Relaxed structures from a DFT study of SiFN(CH3)2 adsorbed on Si-terminated TaSi2(10-12)

They can include metastable forms and reference structures, such as a clean host or a free molecule. Learned potentials proposed many of the starting structures, and made any amorphous part.

A slab (C2FH6NSi61Ta27), relaxed in rev-vdW-DF2 with the first 45 atoms held:
98
Lattice="14.3049 0 0 -4.6427 10.6756 0 0 0 25" pbc="T T F"
Si 10.787 1.638 6
Si 6.519 2.264 6.038
Si -0.298 5.197 6
Si 9.74 5.822 6.038
Si 2.923 8.755 6
Si -1.344 9.381 6.038
Si 13.721 0.529 6.488
Si 2.636 4.087 6.488
Si 5.857 7.646 6.488
Ta 8.317 0.564 6.88
Si 4.068 1.101 6.86
Ta 11.538 4.123 6.88
Si 7.289 4.66 6.86
Ta 0.454 7.681 6.88
Si 10.509 8.218 6.86
Ta 0.257 3.004 7.31
Ta 3.478 6.563 7.31
Ta 6.698 10.121 7.31
Ta 1.67 0.107 7.74
Ta 4.891 3.665 7.74
Ta 8.112 7.224 7.74
Si 9.069 3.049 7.759
Si -2.015 6.607 7.759
Si 1.205 10.166 7.759
Si 12.182 1.921 8.132
Si 1.098 5.48 8.132
Si 4.319 9.038 8.132
Si 6.761 2.045 8.581
Si 2.493 2.671 8.62
Si 9.981 5.604 8.581
Si 5.714 6.229 8.62
Si -1.103 9.162 8.581
Si 8.935 9.788 8.62
Si 9.695 0.936 9.069
Si -1.389 4.494 9.069
Si 1.831 8.053 9.069
Si 0.042 1.508 9.442
Si 3.263 5.067 9.442
Si 6.483 8.625 9.442
Ta 4.291 0.971 9.461
Ta 7.512 4.53 9.461
Ta 10.733 8.088 9.461
Ta 10.536 3.411 9.891
Ta -0.548 6.97 9.891
Ta 2.672 10.528 9.891
Ta 11.954 0.517 10.301
Si 5.041 3.439 10.308
Ta 0.865 4.071 10.298
Si 8.273 7.018 10.337
Ta 4.075 7.631 10.285
Si -2.811 10.558 10.316
Si 8.183 2.318 10.689
Si 11.417 5.865 10.681
Si 0.318 9.44 10.694
Si 12.774 3.082 11.172
Si 1.692 6.637 11.171
Si 9.15 9.561 11.202
Si 4.915 10.192 11.159
Si 2.697 2.454 11.272
Si 5.888 6.022 11.271
Si 5.647 1.349 11.711
Si 8.9 4.889 11.685
Si -2.18 8.449 11.698
Ta 0.267 1.405 12.026
Ta 3.503 4.958 12.023
Ta 6.719 8.533 12.083
Si 10.387 1.928 12.212
Si -0.674 5.476 12.209
Si 2.529 9.053 12.203
Ta 3.332 0.221 12.394
Ta 6.545 3.77 12.376
Ta 9.794 7.348 12.415
Ta 7.909 0.913 12.831
Ta 11.132 4.477 12.836
Ta 0.057 8.032 12.845
Si 12.175 0.329 12.916
Si 1.122 3.818 12.944
Si 4.285 7.402 12.903
Si 4.175 2.658 13.243
Si -3.67 9.803 13.161
Si 7.403 6.157 13.284
Si 12.761 2.664 13.589
Si 8.848 3.315 13.612
Si 1.685 6.2 13.575
Si -2.185 6.862 13.618
Si 4.928 9.804 13.575
Si 1.007 10.431 13.626
Si 8.182 8.325 14.233
N 7.55 6.758 15.129
H 5.535 7.422 15.297
H 9.502 5.988 15.471
F 8.321 9.294 15.547
C 6.276 6.864 15.883
C 8.543 6.069 15.995
H 5.884 5.856 16.091
H 8.185 5.058 16.247
H 6.458 7.392 16.831
H 8.672 6.652 16.92

A slab (C2FH6NSi61Ta27), relaxed in rev-vdW-DF2 with the first 45 atoms held:
98
Lattice="14.3049 0 0 -4.6427 10.6756 0 0 0 25" pbc="T T F"
Si 10.787 1.638 6
Si 6.519 2.264 6.038
Si -0.298 5.197 6
Si 9.74 5.822 6.038
Si 2.923 8.755 6
Si -1.344 9.381 6.038
Si 13.721 0.529 6.488
Si 2.636 4.087 6.488
Si 5.857 7.646 6.488
Ta 8.317 0.564 6.88
Si 4.068 1.101 6.86
Ta 11.538 4.123 6.88
Si 7.289 4.66 6.86
Ta 0.454 7.681 6.88
Si 10.509 8.218 6.86
Ta 0.257 3.004 7.31
Ta 3.478 6.563 7.31
Ta 6.698 10.121 7.31
Ta 1.67 0.107 7.74
Ta 4.891 3.665 7.74
Ta 8.112 7.224 7.74
Si 9.069 3.049 7.759
Si -2.015 6.607 7.759
Si 1.205 10.166 7.759
Si 12.182 1.921 8.132
Si 1.098 5.48 8.132
Si 4.319 9.038 8.132
Si 6.761 2.045 8.581
Si 2.493 2.671 8.62
Si 9.981 5.604 8.581
Si 5.714 6.229 8.62
Si -1.103 9.162 8.581
Si 8.935 9.788 8.62
Si 9.695 0.936 9.069
Si -1.389 4.494 9.069
Si 1.831 8.053 9.069
Si 0.042 1.508 9.442
Si 3.263 5.067 9.442
Si 6.483 8.625 9.442
Ta 4.291 0.971 9.461
Ta 7.512 4.53 9.461
Ta 10.733 8.088 9.461
Ta 10.536 3.411 9.891
Ta -0.548 6.97 9.891
Ta 2.672 10.528 9.891
Ta 11.946 0.509 10.297
Si 5.046 3.445 10.317
Ta 0.871 4.069 10.297
Si 8.267 7.002 10.324
Ta 4.083 7.634 10.301
Si -2.814 10.555 10.313
Si 8.176 2.325 10.702
Si 11.394 5.879 10.715
Si 0.314 9.44 10.691
Si 12.791 3.059 11.155
Si 5.917 6.021 11.249
Si 1.693 6.64 11.178
Si 9.143 9.571 11.235
Si 4.908 10.194 11.171
Si 2.712 2.457 11.255
Si 5.645 1.368 11.726
Si 8.88 4.917 11.661
Si -2.227 8.481 11.714
Ta 0.296 1.404 12.021
Ta 3.505 4.968 12.027
Ta 6.722 8.526 12.017
Si 10.423 1.888 12.211
Si -0.675 5.467 12.204
Si 2.539 9.042 12.216
Ta 3.321 0.227 12.397
Ta 6.544 3.807 12.407
Ta 9.737 7.344 12.472
Ta 7.914 0.902 12.845
Ta 11.133 4.444 12.837
Ta 0.055 8.043 12.829
Si 12.235 0.228 12.942
Si 1.129 3.835 12.936
Si 4.338 7.377 12.943
Si 7.395 6.244 13.242
Si -3.732 9.81 13.222
Si 4.134 2.671 13.253
Si 8.855 3.276 13.544
Si 12.793 2.636 13.554
Si 1.677 6.212 13.588
Si 4.894 9.75 13.576
Si 1.008 10.421 13.622
Si -2.164 6.875 13.694
Si 10.045 5.905 14.693
N -2.754 6.718 15.543
H -3.676 8.618 15.75
H -1.694 4.894 15.786
F 9.145 5.635 16.033
C -1.88 5.822 16.343
C -2.995 7.964 16.309
H -0.921 6.326 16.542
H -2.042 8.492 16.473
H -2.374 5.583 17.297
H 10.857 7.71 17.279

A slab (C2FH6NSi61Ta27), relaxed in rev-vdW-DF2 with the first 45 atoms held:
98
Lattice="14.3049 0 0 -4.6427 10.6756 0 0 0 25" pbc="T T F"
Si 10.787 1.638 6
Si 6.519 2.264 6.038
Si -0.298 5.197 6
Si 9.74 5.822 6.038
Si 2.923 8.755 6
Si -1.344 9.381 6.038
Si 13.721 0.529 6.488
Si 2.636 4.087 6.488
Si 5.857 7.646 6.488
Ta 8.317 0.564 6.88
Si 4.068 1.101 6.86
Ta 11.538 4.123 6.88
Si 7.289 4.66 6.86
Ta 0.454 7.681 6.88
Si 10.509 8.218 6.86
Ta 0.257 3.004 7.31
Ta 3.478 6.563 7.31
Ta 6.698 10.121 7.31
Ta 1.67 0.107 7.74
Ta 4.891 3.665 7.74
Ta 8.112 7.224 7.74
Si 9.069 3.049 7.759
Si -2.015 6.607 7.759
Si 1.205 10.166 7.759
Si 12.182 1.921 8.132
Si 1.098 5.48 8.132
Si 4.319 9.038 8.132
Si 6.761 2.045 8.581
Si 2.493 2.671 8.62
Si 9.981 5.604 8.581
Si 5.714 6.229 8.62
Si -1.103 9.162 8.581
Si 8.935 9.788 8.62
Si 9.695 0.936 9.069
Si -1.389 4.494 9.069
Si 1.831 8.053 9.069
Si 0.042 1.508 9.442
Si 3.263 5.067 9.442
Si 6.483 8.625 9.442
Ta 4.291 0.971 9.461
Ta 7.512 4.53 9.461
Ta 10.733 8.088 9.461
Ta 10.536 3.411 9.891
Ta -0.548 6.97 9.891
Ta 2.672 10.528 9.891
Ta 11.96 0.507 10.309
Si 5.047 3.445 10.312
Ta 0.864 4.065 10.288
Si 8.253 7.004 10.303
Ta 4.084 7.633 10.302
Si -2.81 10.57 10.312
Si 8.18 2.323 10.695
Si 11.413 5.887 10.692
Si 0.315 9.434 10.69
Si 12.767 3.081 11.168
Si 5.916 6.012 11.243
Si 1.697 6.64 11.174
Si 4.91 10.205 11.175
Si 2.708 2.464 11.255
Si 9.164 9.567 11.314
Si 5.656 1.369 11.717
Si 8.861 4.902 11.707
Si -2.263 8.497 11.814
Ta 0.281 1.443 12.006
Ta 3.508 4.968 12.029
Ta 6.72 8.533 12.021
Si 10.395 1.92 12.21
Si -0.659 5.471 12.184
Si 2.547 9.038 12.209
Ta 3.348 0.237 12.378
Ta 6.548 3.788 12.387
Ta 9.745 7.281 12.395
Ta 7.918 0.923 12.843
Ta 11.137 4.476 12.826
Ta 0.053 8.035 12.825
Si 1.126 3.829 12.926
Si 4.352 7.383 12.948
Si 12.2 0.28 12.958
Si 7.334 6.222 13.244
Si 4.147 2.665 13.251
Si -3.659 10.009 13.343
Si 12.763 2.657 13.583
Si 8.883 3.314 13.626
Si 1.673 6.208 13.58
Si 4.882 9.75 13.579
Si 1.022 10.417 13.605
Si -2.227 6.826 13.704
Si 9.944 8.253 14.735
N -2.823 7.543 15.508
H -1.621 9.292 15.56
H 10.461 5.704 15.864
F 8.997 8.563 16.019
C -1.891 8.454 16.215
C 11.146 6.387 16.389
H -0.975 7.905 16.485
H -2.237 5.84 16.642
H -2.368 8.842 17.128
H 10.665 6.749 17.31

A slab (C2FH6NSi61Ta27), relaxed in rev-vdW-DF2 with the first 45 atoms held:
98
Lattice="14.3049 0 0 -4.6427 10.6756 0 0 0 25" pbc="T T F"
Si 10.787 1.638 6
Si 6.519 2.264 6.038
Si -0.298 5.197 6
Si 9.74 5.822 6.038
Si 2.923 8.755 6
Si -1.344 9.381 6.038
Si 13.721 0.529 6.488
Si 2.636 4.087 6.488
Si 5.857 7.646 6.488
Ta 8.317 0.564 6.88
Si 4.068 1.101 6.86
Ta 11.538 4.123 6.88
Si 7.289 4.66 6.86
Ta 0.454 7.681 6.88
Si 10.509 8.218 6.86
Ta 0.257 3.004 7.31
Ta 3.478 6.563 7.31
Ta 6.698 10.121 7.31
Ta 1.67 0.107 7.74
Ta 4.891 3.665 7.74
Ta 8.112 7.224 7.74
Si 9.069 3.049 7.759
Si -2.015 6.607 7.759
Si 1.205 10.166 7.759
Si 12.182 1.921 8.132
Si 1.098 5.48 8.132
Si 4.319 9.038 8.132
Si 6.761 2.045 8.581
Si 2.493 2.671 8.62
Si 9.981 5.604 8.581
Si 5.714 6.229 8.62
Si -1.103 9.162 8.581
Si 8.935 9.788 8.62
Si 9.695 0.936 9.069
Si -1.389 4.494 9.069
Si 1.831 8.053 9.069
Si 0.042 1.508 9.442
Si 3.263 5.067 9.442
Si 6.483 8.625 9.442
Ta 4.291 0.971 9.461
Ta 7.512 4.53 9.461
Ta 10.733 8.088 9.461
Ta 10.536 3.411 9.891
Ta -0.548 6.97 9.891
Ta 2.672 10.528 9.891
Ta 11.943 0.495 10.31
Si 5.044 3.433 10.307
Ta 0.872 4.07 10.302
Si 8.261 6.993 10.295
Ta 4.079 7.623 10.288
Si -2.784 10.575 10.394
Si 8.179 2.322 10.688
Si 11.413 5.88 10.686
Si 0.301 9.447 10.709
Si 2.725 2.447 11.238
Si 12.783 3.071 11.167
Si 5.925 6.018 11.247
Si 1.688 6.636 11.162
Si 9.212 9.59 11.168
Si 4.919 10.173 11.154
Si 5.646 1.327 11.716
Si 8.868 4.889 11.712
Si -2.25 8.514 11.783
Ta 0.283 1.409 12.046
Ta 3.514 4.981 12.016
Ta 6.762 8.51 12.046
Si 10.372 1.938 12.175
Si -0.68 5.473 12.177
Si 2.547 9.022 12.193
Ta 9.74 7.28 12.347
Ta 6.55 3.781 12.369
Ta 3.346 0.277 12.561
Ta 7.926 0.904 12.826
Ta 11.136 4.446 12.824
Ta 0.052 8.025 12.83
Si 1.098 3.869 12.931
Si 4.386 7.398 12.929
Si 12.162 0.286 12.956
Si 4.226 2.733 13.182
Si 7.363 6.173 13.242
Si 12.756 2.629 13.588
Si 8.865 3.297 13.621
Si 1.707 6.225 13.571
Si -2.216 6.787 13.575
Si 9.398 9.493 13.605
Si 4.972 9.812 13.566
Si 1.077 10.402 13.623
Si 0.988 0.678 14.384
N 2.629 0.176 14.925
H -2.487 8.778 15.058
H 3.079 2.197 15.493
C -1.975 9.553 15.639
F 0.37 1.365 15.734
H -0.928 9.243 15.786
H 4.322 0.991 15.923
C 3.238 1.173 15.855
H -2.47 9.641 16.623
H 2.784 1.076 16.854

A slab (C2FH6NSi61Ta27), relaxed in rev-vdW-DF2 with the first 45 atoms held:
98
Lattice="14.3049 0 0 -4.6427 10.6756 0 0 0 25" pbc="T T F"
Si 10.787 1.638 6
Si 6.519 2.264 6.038
Si -0.298 5.197 6
Si 9.74 5.822 6.038
Si 2.923 8.755 6
Si -1.344 9.381 6.038
Si 13.721 0.529 6.488
Si 2.636 4.087 6.488
Si 5.857 7.646 6.488
Ta 8.317 0.564 6.88
Si 4.068 1.101 6.86
Ta 11.538 4.123 6.88
Si 7.289 4.66 6.86
Ta 0.454 7.681 6.88
Si 10.509 8.218 6.86
Ta 0.257 3.004 7.31
Ta 3.478 6.563 7.31
Ta 6.698 10.121 7.31
Ta 1.67 0.107 7.74
Ta 4.891 3.665 7.74
Ta 8.112 7.224 7.74
Si 9.069 3.049 7.759
Si -2.015 6.607 7.759
Si 1.205 10.166 7.759
Si 12.182 1.921 8.132
Si 1.098 5.48 8.132
Si 4.319 9.038 8.132
Si 6.761 2.045 8.581
Si 2.493 2.671 8.62
Si 9.981 5.604 8.581
Si 5.714 6.229 8.62
Si -1.103 9.162 8.581
Si 8.935 9.788 8.62
Si 9.695 0.936 9.069
Si -1.389 4.494 9.069
Si 1.831 8.053 9.069
Si 0.042 1.508 9.442
Si 3.263 5.067 9.442
Si 6.483 8.625 9.442
Ta 4.291 0.971 9.461
Ta 7.512 4.53 9.461
Ta 10.733 8.088 9.461
Ta 10.536 3.411 9.891
Ta -0.548 6.97 9.891
Ta 2.672 10.528 9.891
Ta 11.958 0.509 10.3
Si 5.044 3.438 10.306
Ta 0.866 4.056 10.285
Si 8.285 7.003 10.328
Ta 4.08 7.631 10.298
Si -2.813 10.569 10.305
Si 8.177 2.327 10.69
Si 11.381 5.885 10.702
Si 0.313 9.439 10.685
Si 2.707 2.458 11.247
Si 12.769 3.075 11.165
Si 5.904 5.997 11.203
Si 1.701 6.631 11.164
Si 4.909 10.2 11.169
Si 9.137 9.557 11.331
Si 5.66 1.363 11.709
Si 8.857 4.925 11.735
Si -2.256 8.47 11.755
Ta 0.284 1.433 12.008
Ta 3.506 4.957 12.027
Ta 6.709 8.52 12.011
Si 10.377 1.919 12.191
Si -0.642 5.455 12.181
Si 2.541 9.031 12.196
Ta 3.353 0.23 12.359
Ta 6.541 3.779 12.374
Ta 9.689 7.324 12.522
Ta 7.911 0.91 12.829
Ta 11.138 4.456 12.817
Ta 0.057 8.028 12.811
Si 12.145 0.281 12.929
Si 1.141 3.807 12.931
Si 4.354 7.37 12.942
Si 4.151 2.659 13.237
Si 7.235 6.211 13.208
Si -3.596 9.976 13.285
Si 12.767 2.64 13.576
Si 8.879 3.294 13.615
Si 1.675 6.197 13.561
Si -2.201 6.811 13.621
Si 4.86 9.731 13.574
Si 1.008 10.413 13.604
Si -3.306 8.397 14.951
N 9.405 7.616 15.129
H 8.336 9.457 15.105
H 7.355 8.029 15.513
H 10.214 5.704 15.626
C 8.34 8.503 15.649
H 8.444 5.835 15.785
C 9.397 6.37 15.934
F -2.777 8.795 16.432
H 8.5 8.7 16.723
H 9.505 6.611 17.005
